Relaxed structures from a DFT study of interstitial H near the interface of SiO2 on Si(111)

They can include metastable forms and reference structures, such as a clean host or a free molecule. Learned potentials proposed many of the starting structures, and made any amorphous part.

A periodic cell (H7O85Si182, charge -1), relaxed in HSE06:
274
Lattice="11.5491 0 0 0 13.3358 0 -0.2515 0.7446 30.4363" pbc="T T T"
Si 5.631 10.359 0.364
Si 9.58 3.616 0.577
Si 7.655 0.201 0.66
Si 11.454 0.232 0.723
Si 3.794 6.916 0.746
Si 1.884 10.222 0.743
Si 3.84 0.346 0.78
Si 1.987 3.423 0.751
Si 5.715 3.585 0.85
Si 0.059 6.916 0.761
Si 9.504 10.15 0.794
Si 7.645 6.943 0.958
Si 7.69 2.451 1.416
Si 11.489 2.471 1.448
Si 3.87 9.158 1.437
Si 5.739 12.445 1.436
Si 1.893 12.481 1.422
Si 1.926 5.7 1.477
Si 9.632 5.807 1.478
Si 11.505 9.136 1.537
Si 9.559 12.411 1.485
Si 5.706 5.803 1.598
Si 7.503 9.2 1.627
Si 3.856 2.463 1.749
Si 7.688 2.446 3.799
Si 11.513 2.461 3.825
Si 1.913 5.747 3.842
Si 9.632 5.774 3.843
Si 3.867 9.127 3.803
Si 5.751 12.43 3.806
Si 9.579 12.441 3.842
Si 1.892 12.462 3.8
Si 5.722 5.797 3.928
Si -0.019 9.109 3.877
Si 7.719 9.09 3.93
Si 3.835 2.451 4.039
Si 5.786 1.306 4.644
Si 9.595 1.334 4.614
Si -0.018 4.665 4.647
Si 7.681 4.673 4.604
Si 1.933 7.998 4.586
Si -0.029 11.347 4.616
Si 3.813 11.345 4.607
Si 7.665 11.325 4.65
Si 1.867 1.326 4.653
Si 3.817 4.686 4.725
Si 5.76 8.026 4.677
Si 9.628 7.982 4.687
Si 1.87 1.331 7.01
Si 5.765 1.327 6.995
Si 9.589 1.344 6.976
Si -0.024 4.677 6.996
Si 7.677 4.682 6.962
Si 1.909 8.003 6.951
Si 5.739 8.02 7.019
Si 9.612 7.994 7.031
Si -0.037 11.348 6.972
Si 3.812 11.348 6.974
Si 7.668 11.349 6.997
Si 3.814 4.686 7.051
Si 1.881 10.224 7.743
Si -0.057 0.221 7.79
Si 3.816 0.233 7.774
Si 7.677 0.225 7.789
Si 1.883 3.558 7.789
Si 5.759 3.563 7.753
Si 9.589 3.569 7.754
Si -0.004 6.899 7.785
Si 3.814 6.911 7.798
Si 7.663 6.899 7.786
Si 5.736 10.247 7.782
Si 9.594 10.234 7.777
Si 1.881 3.571 10.134
Si 5.761 3.572 10.099
Si 9.583 3.58 10.101
Si -0.014 6.907 10.137
Si 3.808 6.907 10.138
Si 7.653 6.908 10.145
Si 1.864 10.221 10.099
Si 9.588 10.245 10.139
Si 5.731 10.251 10.135
Si -0.067 13.561 10.144
Si 3.808 13.578 10.14
Si 7.66 13.566 10.133
Si -0.06 2.462 10.887
Si 3.829 2.491 10.885
Si 7.674 2.452 10.893
Si 1.897 5.788 10.935
Si 5.72 5.781 10.917
Si 9.595 5.806 10.885
Si -0.054 9.12 10.948
Si 3.794 9.135 10.886
Si 7.66 9.142 10.918
Si 1.868 12.438 10.878
Si 5.732 12.467 10.935
Si 9.555 12.458 10.963
Si -0.06 2.471 13.225
Si 3.837 2.529 13.23
Si 7.681 2.452 13.237
Si 9.597 5.814 13.229
Si 3.78 9.139 13.223
Si 1.852 12.429 13.222
Si 1.898 5.799 13.288
Si 5.705 5.778 13.274
Si -0.078 9.116 13.324
Si 7.657 9.152 13.277
Si 5.72 12.476 13.297
Si 9.522 12.472 13.331
Si 1.907 1.356 13.838
Si 7.678 4.683 13.946
Si 5.732 1.393 14.021
Si -0.042 4.689 14.02
Si 5.712 8.028 13.952
Si 3.783 11.344 14.027
Si 9.593 1.374 14.107
Si 1.885 8.021 14.062
Si 9.527 7.994 14.125
Si -0.099 11.359 14.06
Si 3.786 4.711 14.19
Si 7.601 11.344 14.177
Si 1.943 1.343 16.12
Si 7.688 4.654 16.261
Si 5.695 8.037 16.268
Si 5.72 1.415 16.361
Si -0.023 4.711 16.361
Si 1.886 8.034 16.415
Si 3.738 11.337 16.372
Si 11.38 11.361 16.413
Si 9.62 1.406 16.492
Si 9.475 7.934 16.516
Si 3.772 4.733 16.631
Si 7.542 11.336 16.59
Si 3.809 13.577 17.027
Si 1.807 3.454 17.139
Si 1.762 10.274 17.103
Si 0.081 13.621 17.056
Si 5.792 3.642 17.174
Si 9.615 3.675 17.23
Si 7.442 6.783 17.172
Si -0.038 6.922 17.168
Si 7.62 13.651 17.15
Si 3.856 7.052 17.319
Si 5.557 10.152 17.274
Si 9.481 10.162 17.263
H 3.763 13.607 18.506
O 0.56 0.458 18.635
O 1.483 3.015 18.712
O 6.896 6.466 18.723
O 1.628 10.318 18.734
O 7.448 0.57 18.77
O 6.101 3.889 18.785
O 9.718 3.908 18.868
O 4.144 7.447 18.922
O 5.245 9.851 18.887
O 9.517 9.947 18.906
Si 1.198 1.646 19.532
Si 0.158 6.818 19.499
Si 6.54 5.178 19.674
H 1.195 5.84 19.896
Si 4.537 8.738 19.861
O 10.243 6.271 20.031
O 7.949 11.697 20.024
O 0.595 8.283 20.098
Si 8.021 13.301 20.135
O 2.575 1.167 20.225
Si 9.51 4.822 20.199
Si 1.601 9.562 20.153
Si 8.867 10.401 20.309
O 9.536 13.788 20.352
O 7.921 4.907 20.462
O 3.132 9.202 20.512
O 0.138 1.887 20.718
O 5.315 5.378 20.728
O 7.959 9.266 20.995
O 5.519 8.525 21.154
O 1.093 10.628 21.244
O 10.024 10.755 21.344
Si 10.642 0.885 21.437
O 7.17 13.814 21.367
O 10.122 4.149 21.509
O 4.756 1.422 21.588
Si 3.158 1.525 21.68
O -0.163 12.887 21.945
Si 6.725 9.19 22.039
Si -0.166 11.276 21.999
O 2.72 3.028 22.111
Si 5.198 5.526 22.341
Si 6.046 0.912 22.399
O 10.022 1.777 22.642
O 1.426 6.938 22.626
O 6.352 10.655 22.615
O 6.65 6.101 22.72
O 3.961 6.471 22.825
O 2.553 13.841 22.784
Si 10.417 3.345 22.861
H 0.663 7.376 23.003
O 0.41 3.458 23.216
O 5.119 4.135 23.159
O 6.659 2.065 23.333
O 5.629 13.018 23.323
O 7.18 8.423 23.407
Si 1.973 3.433 23.498
O -0.156 10.773 23.518
Si 2.555 6.396 23.655
Si 6.02 11.577 23.9
Si 7.078 6.932 24.021
O 9.662 4.002 24.108
O 2.406 4.852 24.061
Si 6.025 3.271 24.181
Si 2.208 0.748 24.357
O 2.325 2.333 24.623
O 8.465 6.338 24.633
O 2.19 10.949 24.72
O 4.728 11.038 24.688
O 0.696 13.652 24.672
O 7.224 4.083 24.875
Si 0.636 10.582 24.901
H 9.807 13.131 24.877
O 7.231 11.722 24.968
Si 8.664 4.775 25.087
O 5.877 6.761 25.099
O 2.354 7.155 25.077
O 3.277 13.266 25.234
O 0.576 9.033 25.294
O 5.074 2.726 25.364
Si 3.439 11.668 25.427
Si 11.061 13.082 25.625
O -0.049 11.555 25.99
Si 1.433 7.959 26.141
O 9.18 4.681 26.613
Si 5.709 6.301 26.648
Si 7.378 12.053 26.557
O 7.418 13.645 26.819
Si 5.009 3.222 26.906
O 5.552 4.734 26.916
O 0.279 7.182 26.988
O 3.522 11.421 27.004
O 10.92 13.945 26.966
O 8.789 11.422 27.05
O 4.409 6.989 27.246
O 2.406 8.617 27.246
O 7.081 6.753 27.319
O 6.12 11.482 27.368
O 3.535 3.212 27.524
O 5.898 2.237 27.81
O 8.463 2.477 27.75
O 10.943 3.116 27.831
O 10.539 9.421 27.792
Si 9.45 3.725 27.899
O 7.962 9.181 27.937
Si 7.279 1.431 27.972
O 1.532 1.676 28.001
Si 4.716 11.036 28.03
Si -0.066 1.609 28.086
Si 10.878 7.856 28.129
Si 3.731 8.181 28.072
O 4.743 9.418 28.145
Si 9.168 10.251 28.097
O 9.467 7.08 28.242
Si 7.945 7.619 28.329
Si 2.667 2.571 28.715
O 9.252 4.422 29.349
O 7.372 0.801 29.448
O 11.023 1.036 29.518
O 3.398 7.632 29.54
O 4.407 11.686 29.463
O 3.544 1.563 29.626
O 1.998 3.775 29.589
O 0.044 7.726 29.561
O 9.255 10.871 29.574
H 1.554 10.927 29.691
H 5.316 4.349 29.803
O 7.275 7.471 29.763
H 6.42 10.633 29.826

A periodic cell (H13O170Si364, charge -1), relaxed in HSE06:
547
Lattice="11.5491 13.3358 0 -11.5491 13.3358 0 -0.2515 0.7446 30.4363" pbc="T T T"
Si 5.606 10.37 0.338
Si -1.994 3.619 0.564
Si -1.994 16.955 0.575
Si -0.134 0.254 0.716
Si 1.967 3.434 0.74
Si 0.038 6.899 0.739
Si 3.777 6.926 0.734
Si 1.884 10.245 0.717
Si -5.941 10.331 0.717
Si -1.945 10.256 0.698
Si -3.929 13.545 0.667
Si 7.63 13.539 0.655
Si -0.077 13.603 0.708
Si -7.765 13.71 0.807
Si 3.822 13.709 0.773
Si 1.963 16.786 0.772
Si -5.856 16.935 0.844
Si 5.685 16.926 0.847
Si 0.032 20.258 0.757
Si 3.758 20.26 0.752
Si -2.076 23.499 0.777
Si 1.835 23.599 0.76
Si -3.927 6.851 0.866
Si -3.923 20.29 0.949
Si -0.08 2.489 1.441
Si -3.947 9.166 1.364
Si 3.859 9.169 1.421
Si -9.701 12.513 1.449
Si 1.887 12.496 1.423
Si 5.713 12.454 1.423
Si -3.886 15.798 1.418
Si 7.666 15.795 1.406
Si 1.914 5.71 1.472
Si -1.926 5.801 1.485
Si -7.797 9.147 1.535
Si -0.032 9.135 1.503
Si 9.535 12.422 1.483
Si -5.862 12.52 1.525
Si -1.99 12.473 1.481
Si -0.079 15.83 1.456
Si 1.896 19.056 1.495
Si -1.941 19.15 1.478
Si -0.082 22.479 1.531
Si 7.479 9.213 1.618
Si 5.669 19.146 1.595
Si -5.859 19.154 1.593
Si -7.713 15.83 1.757
Si 3.832 15.816 1.761
Si -0.067 2.483 3.82
Si -1.952 5.791 3.84
Si 1.888 5.765 3.837
Si -0.045 9.127 3.846
Si 3.842 9.144 3.789
Si -3.912 9.15 3.763
Si 5.725 12.441 3.796
Si -9.698 12.488 3.822
Si -1.984 12.472 3.836
Si 1.877 12.478 3.798
Si 9.55 12.456 3.84
Si -3.887 15.801 3.803
Si -0.058 15.812 3.83
Si 7.661 15.792 3.79
Si -1.942 19.124 3.843
Si -7.758 9.14 3.879
Si 7.692 9.104 3.922
Si -5.845 12.49 3.875
Si -5.851 19.149 3.924
Si 1.884 19.099 3.858
Si 5.696 19.147 3.923
Si -0.055 22.464 3.877
Si -7.747 15.815 4.047
Si 3.814 15.802 4.048
Si -3.895 4.683 4.6
Si -0.042 4.688 4.642
Si -5.816 8.05 4.638
Si -1.99 8.03 4.596
Si 1.907 8.017 4.573
Si 7.639 11.339 4.645
Si -7.777 11.375 4.638
Si -3.91 11.356 4.609
Si -0.047 11.363 4.601
Si 3.795 11.357 4.605
Si -1.976 14.694 4.62
Si 5.765 14.652 4.642
Si 9.57 14.686 4.611
Si -3.891 18.028 4.606
Si 1.872 21.339 4.628
Si -0.063 24.699 4.625
Si 3.792 4.712 4.728
Si 5.735 8.042 4.671
Si -9.712 14.691 4.662
Si -5.792 14.697 4.68
Si 1.848 14.676 4.657
Si -0.044 18.014 4.654
Si 3.793 18.038 4.728
Si -1.951 21.333 4.687
Si 1.881 8.021 6.938
Si -3.898 4.696 6.958
Si -0.052 4.696 6.99
Si -5.822 8.045 6.992
Si -1.99 8.03 6.965
Si 5.713 8.035 7.014
Si -7.771 11.37 6.997
Si -3.906 11.354 6.969
Si -0.06 11.362 6.959
Si 3.79 11.361 6.972
Si 7.642 11.363 6.994
Si -9.708 14.689 7.018
Si -5.811 14.692 7.021
Si -1.983 14.696 6.979
Si 1.85 14.68 7.012
Si 5.743 14.674 6.994
Si 9.564 14.695 6.973
Si -3.896 18.035 6.965
Si -0.048 18.026 7.003
Si -1.963 21.345 7.032
Si 1.87 21.351 6.98
Si -0.066 24.7 6.979
Si 3.788 4.705 7.054
Si 3.793 18.038 7.053
Si -1.983 3.585 7.749
Si -0.048 6.93 7.742
Si 1.859 10.239 7.736
Si -0.082 0.239 7.792
Si 1.859 3.582 7.791
Si -3.907 6.917 7.769
Si 3.788 6.931 7.793
Si -5.834 10.266 7.772
Si -1.979 10.251 7.76
Si 5.715 10.261 7.781
Si -7.76 13.594 7.786
Si -3.894 13.57 7.774
Si -0.076 13.57 7.785
Si 3.797 13.581 7.775
Si 7.656 13.574 7.787
Si -5.812 16.926 7.766
Si -1.983 16.921 7.759
Si 1.865 16.908 7.789
Si 5.739 16.91 7.751
Si -0.037 20.245 7.801
Si -3.91 20.251 7.786
Si 3.801 20.268 7.781
Si -1.981 23.584 7.78
Si 1.85 23.576 7.757
Si -1.988 3.593 10.096
Si 1.857 3.589 10.136
Si -3.914 6.924 10.133
Si -0.048 6.93 10.105
Si 3.784 6.923 10.133
Si 1.843 10.235 10.092
Si -5.837 10.265 10.128
Si -1.983 10.258 10.126
Si 5.711 10.263 10.135
Si -7.765 13.596 10.149
Si -3.908 13.572 10.123
Si -0.087 13.572 10.141
Si 3.789 13.589 10.142
Si 7.64 13.577 10.132
Si 11.459 13.576 10.147
Si -5.81 16.927 10.108
Si -1.987 16.93 10.105
Si 1.864 16.918 10.133
Si 5.742 16.919 10.097
Si -3.918 20.259 10.146
Si -0.039 20.254 10.147
Si 3.795 20.26 10.125
Si -1.983 23.595 10.141
Si 1.839 23.571 10.109
Si -0.08 2.477 10.887
Si -1.971 5.82 10.875
Si 1.868 5.811 10.918
Si -7.772 9.15 10.879
Si -0.074 9.135 10.937
Si 3.774 9.15 10.882
Si -3.906 9.156 10.91
Si 1.85 12.45 10.877
Si -9.702 12.454 10.882
Si -5.834 12.481 10.93
Si 5.716 12.478 10.937
Si -7.741 15.846 10.888
Si -3.894 15.796 10.886
Si -0.077 15.81 10.883
Si 3.813 15.838 10.884
Si 7.657 15.798 10.891
Si -5.849 19.135 10.917
Si 1.885 19.138 10.924
Si 5.706 19.13 10.906
Si -1.976 19.156 10.892
Si -3.907 22.492 10.921
Si -2.01 12.469 10.957
Si 9.536 12.472 10.965
Si -0.076 22.469 10.953
Si -0.079 2.483 13.227
Si -1.962 5.823 13.221
Si 3.763 9.15 13.219
Si -9.715 12.442 13.224
Si 1.833 12.437 13.222
Si -3.885 15.795 13.232
Si -0.076 15.817 13.223
Si 7.666 15.796 13.236
Si -7.73 15.877 13.232
Si 3.823 15.872 13.23
Si -1.969 19.167 13.235
Si 3.765 22.486 13.216
Si 1.876 5.814 13.278
Si -0.095 9.127 13.315
Si -3.909 9.163 13.269
Si -5.844 12.487 13.292
Si -2.042 12.481 13.329
Si 5.705 12.485 13.301
Si 9.505 12.485 13.334
Si -5.86 19.128 13.274
Si 1.886 19.144 13.278
Si 5.691 19.124 13.265
Si -3.908 22.5 13.281
Si -0.097 22.465 13.328
Si -9.659 14.705 13.836
Si 1.893 14.702 13.832
Si -3.882 4.694 13.933
Si -5.851 8.039 13.941
Si 5.697 8.041 13.948
Si -3.884 18.028 13.938
Si -0.052 4.698 14.024
Si -7.778 11.356 14.019
Si 3.768 11.354 14.025
Si -5.831 14.739 14.018
Si 5.721 14.737 14.022
Si -0.054 18.037 14.01
Si 1.871 21.366 14.05
Si -2.034 8.004 14.113
Si 1.869 8.034 14.056
Si -0.115 11.366 14.063
Si -1.972 14.719 14.103
Si 9.578 14.721 14.114
Si -2.036 21.348 14.14
Si -0.115 24.708 14.06
Si -3.961 11.354 14.172
Si 7.59 11.354 14.183
Si -7.779 18.063 14.183
Si 3.776 18.057 14.184
Si -9.621 14.686 16.117
Si 1.927 14.682 16.114
Si 7.681 17.995 16.247
Si -5.864 8.041 16.257
Si 5.687 8.044 16.263
Si -3.866 17.998 16.252
Si -0.024 4.71 16.369
Si 1.874 8.041 16.411
Si -7.818 11.347 16.363
Si 3.728 11.342 16.369
Si -0.184 11.359 16.421
Si -5.84 14.756 16.36
Si 5.712 14.751 16.364
Si -0.034 18.056 16.351
Si 1.873 21.374 16.401
Si -0.178 24.71 16.412
Si -2.082 7.936 16.502
Si -1.945 14.747 16.49
Si 9.606 14.748 16.505
Si -2.079 21.292 16.538
Si -4.017 11.339 16.587
Si 7.539 11.339 16.6
Si -7.783 18.077 16.626
Si 3.762 18.072 16.627
Si -7.752 13.587 17.023
Si 0.066 13.623 17.046
Si 3.798 13.583 17.021
Si 1.817 3.453 17.149
Si 1.756 10.279 17.108
Si -11.476 13.631 17.062
Si 1.796 16.797 17.129
Si 1.758 23.615 17.08
Si -1.941 3.684 17.23
Si -4.111 6.789 17.154
Si -0.046 6.928 17.163
Si 7.611 13.649 17.164
Si -3.941 13.653 17.151
Si -5.758 16.987 17.161
Si -1.938 17.017 17.226
Si 5.789 16.982 17.16
Si -4.106 20.13 17.163
Si -0.044 20.265 17.167
Si 3.85 7.059 17.311
Si -6.001 10.157 17.264
Si -2.084 10.154 17.268
Si 5.552 10.159 17.271
Si 3.846 20.393 17.304
Si -2.061 23.522 17.297
H -7.808 13.624 18.503
H 3.748 13.611 18.499
O -10.992 13.799 18.64
O 0.544 13.8 18.624
O 1.541 2.993 18.727
O -4.655 6.474 18.705
O 1.634 10.318 18.741
O 1.454 16.363 18.7
O -4.652 19.809 18.711
O 1.633 23.65 18.709
O -4.12 13.893 18.773
O 7.433 13.877 18.787
O -5.436 17.228 18.771
O 6.117 17.227 18.768
O -1.835 3.923 18.867
O 4.139 7.452 18.913
O -6.313 9.855 18.878
O -2.073 9.903 18.908
O 5.244 9.857 18.884
O -1.827 17.248 18.864
O 4.129 20.79 18.906
O -1.991 23.358 18.947
Si 0.158 6.824 19.492
Si -10.342 14.972 19.549
Si 1.182 14.991 19.518
Si 0.165 20.163 19.498
Si -5 18.518 19.659
Si 6.542 18.521 19.655
Si -7.025 8.742 19.848
H 1.191 5.833 19.871
Si 4.545 8.737 19.856
H 1.215 19.196 19.886
O -1.307 6.286 20.03
O -3.601 11.68 20.018
O -1.291 19.603 20.038
O 0.611 8.279 20.102
O 7.965 11.712 20.121
Si -3.533 13.283 20.13
O 0.588 21.633 20.096
Si 1.597 22.911 20.134
Si -2.042 4.837 20.199
Si 1.614 9.56 20.159
Si 8.022 13.319 20.165
O 2.568 14.517 20.194
Si -2.032 18.157 20.2
Si -2.695 10.379 20.317
O -2.02 13.78 20.338
O -9.007 14.436 20.284
O 9.538 13.817 20.352
Si -2.648 23.756 20.367
O -3.633 4.922 20.457
O 3.146 9.202 20.519
O -3.623 18.251 20.453
O 3.124 22.544 20.505
O 0.132 1.918 20.713
O 0.13 15.218 20.714
O -6.231 18.718 20.704
O 5.301 18.717 20.691
O -3.606 9.272 21.046
O -3.554 22.586 20.999
O -6.046 8.52 21.141
O 5.544 8.508 21.134
O 1.099 24.003 21.2
O 1.103 10.619 21.256
O -1.516 10.734 21.326
O -4.376 13.771 21.379
O 7.19 13.885 21.39
Si -0.916 14.211 21.425
Si 10.642 14.251 21.437
O -1.508 24.081 21.442
O -1.428 4.171 21.512
O -1.429 17.48 21.514
O -6.791 14.726 21.574
O 4.752 14.77 21.557
Si 3.154 14.868 21.649
Si -8.387 14.805 21.721
O -0.172 12.877 21.933
O -0.155 26.255 21.942
Si 6.748 9.164 22.028
Si -0.167 11.266 21.994
Si -0.122 24.644 22.017
Si -4.867 9.187 22.055
O 2.706 16.365 22.089
O -8.831 16.304 22.151
Si -6.351 18.852 22.315
Si 5.18 18.859 22.303
Si -5.503 14.23 22.395
Si 6.015 14.241 22.397
O 1.409 6.85 22.605
O -5.277 10.646 22.627
O 6.375 10.627 22.602
O -1.54 15.099 22.632
O 1.395 20.24 22.607
O -4.921 6.11 22.684
O 2.561 13.835 22.748
O 10.028 15.138 22.65
O -4.9 19.417 22.714
O 3.958 6.456 22.798
O 3.933 19.793 22.787
Si -1.122 3.371 22.864
O -8.923 13.79 22.872
Si -1.137 16.663 22.861
H 0.633 7.271 22.975
H 0.627 20.668 22.986
O -6.436 17.452 23.118
O 5.114 17.459 23.108
O 0.42 3.479 23.225
O 5.585 12.965 23.249
O 0.404 16.763 23.23
O -5.936 13.025 23.347
O -4.889 15.392 23.316
O -4.451 8.423 23.44
O 6.567 15.345 23.42
O -4.363 21.733 23.403
Si 1.976 3.409 23.527
O -0.17 10.775 23.52
Si 1.971 16.755 23.488
O 0.026 24.18 23.539
Si 2.56 6.361 23.634
Si 2.536 19.714 23.63
Si -5.523 11.588 23.914
Si 6.02 11.556 23.87
Si -4.527 6.914 24.012
Si -4.474 20.245 24.017
O -1.865 4.04 24.113
O 2.447 4.823 24.079
O -1.893 17.311 24.114
O 2.397 18.175 24.055
Si -5.537 16.598 24.15
Si 5.985 16.626 24.183
Si 2.232 14.069 24.323
Si -9.315 14.06 24.43
O -3.131 6.347 24.632
O 0.717 13.647 24.637
O 2.357 15.651 24.6
O -3.088 19.65 24.633
O 2.208 10.915 24.667
O 4.745 11 24.675
O -10.828 13.603 24.701
O -9.251 15.651 24.669
O -6.765 11.093 24.813
O 7.227 17.41 24.821
Si 0.654 10.571 24.882
O -4.228 11.735 24.887
O 7.225 11.747 24.939
H -1.709 13.122 24.907
H 9.813 13.132 24.863
O -4.344 17.405 24.856
O 2.364 7.154 25.039
O 2.339 20.489 25.048
Si 0.687 23.934 24.979
O 2.262 24.251 25.016
Si -2.902 4.784 25.07
Si -2.901 18.085 25.08
O 5.799 19.993 25.059
O -5.675 20.067 25.097
O 3.295 13.237 25.192
O 0.575 9.025 25.287
O -6.5 16.061 25.33
O 0.564 22.371 25.302
Si 3.448 11.637 25.389
O -8.272 13.281 25.382
O 5.027 16.22 25.413
Si -8.027 11.7 25.619
Si -0.436 13.08 25.623
Si -0.497 26.41 25.633
O 0.023 11.559 25.991
O -0.085 24.883 26.03
Si 1.446 7.944 26.11
Si 1.434 21.289 26.125
Si -4.024 11.982 26.478
Si 7.369 12.049 26.532
O -2.42 4.683 26.61
O -2.419 17.977 26.617
Si -5.837 19.607 26.646
Si 5.722 19.657 26.645
O 7.425 13.637 26.814
O -2.617 11.322 26.933
O -4.069 13.549 26.855
Si -6.532 16.526 26.881
O -5.984 18.037 26.923
O 0.305 7.137 26.952
O 3.511 11.395 26.97
O 8.773 11.403 27.027
O -0.55 13.954 26.962
O 10.9 13.962 26.959
Si 5.078 16.649 26.97
O 5.793 18.101 27.047
O 0.291 20.517 26.995
O -4.531 7.094 27.172
O 2.413 8.596 27.223
O -7.789 11.49 27.206
O 2.435 21.941 27.219
O 4.413 6.958 27.254
O -5.195 11.251 27.282
O 6.109 11.476 27.34
O -4.468 20.068 27.317
O 4.343 20.179 27.26
O -7.993 16.511 27.532
O 3.615 16.723 27.618
O -5.632 15.505 27.737
O -0.618 3.136 27.819
O -0.93 9.384 27.796
O 5.897 15.552 27.807
O -3.062 15.746 27.788
O 8.463 15.802 27.767
O -0.607 16.472 27.815
O -1.017 22.751 27.795
Si -2.118 3.731 27.89
O 1.587 15.129 27.934
Si -2.116 17.034 27.902
O -3.594 22.502 27.931
O -6.698 9.255 28.05
Si -6.544 10.855 28.03
Si 4.705 11.024 28
Si -4.258 14.706 27.968
Si 7.28 14.751 27.97
O -10.032 15.017 27.998
Si 3.733 21.438 28.042
Si -0.084 1.627 28.076
O -2.101 7.071 28.103
Si -0.659 7.798 28.082
Si 3.734 8.165 28.056
O 4.743 9.406 28.128
Si -2.236 10.291 28.118
Si -0.006 14.988 28.059
Si -0.674 21.187 28.125
Si -2.394 23.58 28.084
O -2.082 20.404 28.235
Si -3.589 7.657 28.319
O -3.481 9.265 28.296
Si -3.606 20.941 28.321
Si -8.886 15.895 28.713
Si 2.692 16.002 28.72
O -2.31 4.439 29.338
O -2.323 17.738 29.348
O 4.392 11.684 29.429
O 7.364 14.118 29.446
O -0.003 7.62 29.538
O 3.383 7.635 29.529
O -2.054 11.11 29.49
O -6.472 11.364 29.548
O -4.239 14.101 29.461
O -0.433 14.408 29.501
O 11.006 14.391 29.511
O 3.384 21.013 29.546
O 2.006 3.77 29.586
O -8.03 14.869 29.637
O 3.529 14.954 29.628
O 1.973 17.165 29.609
O 0.036 21.061 29.562
O -2.313 24.213 29.558
O -4.275 7.232 29.697
H 1.55 10.957 29.666
H 1.599 24.298 29.705
H 6.403 10.634 29.814
H -6.258 17.683 29.797
H 5.277 17.7 29.803
O -4.278 20.798 29.757
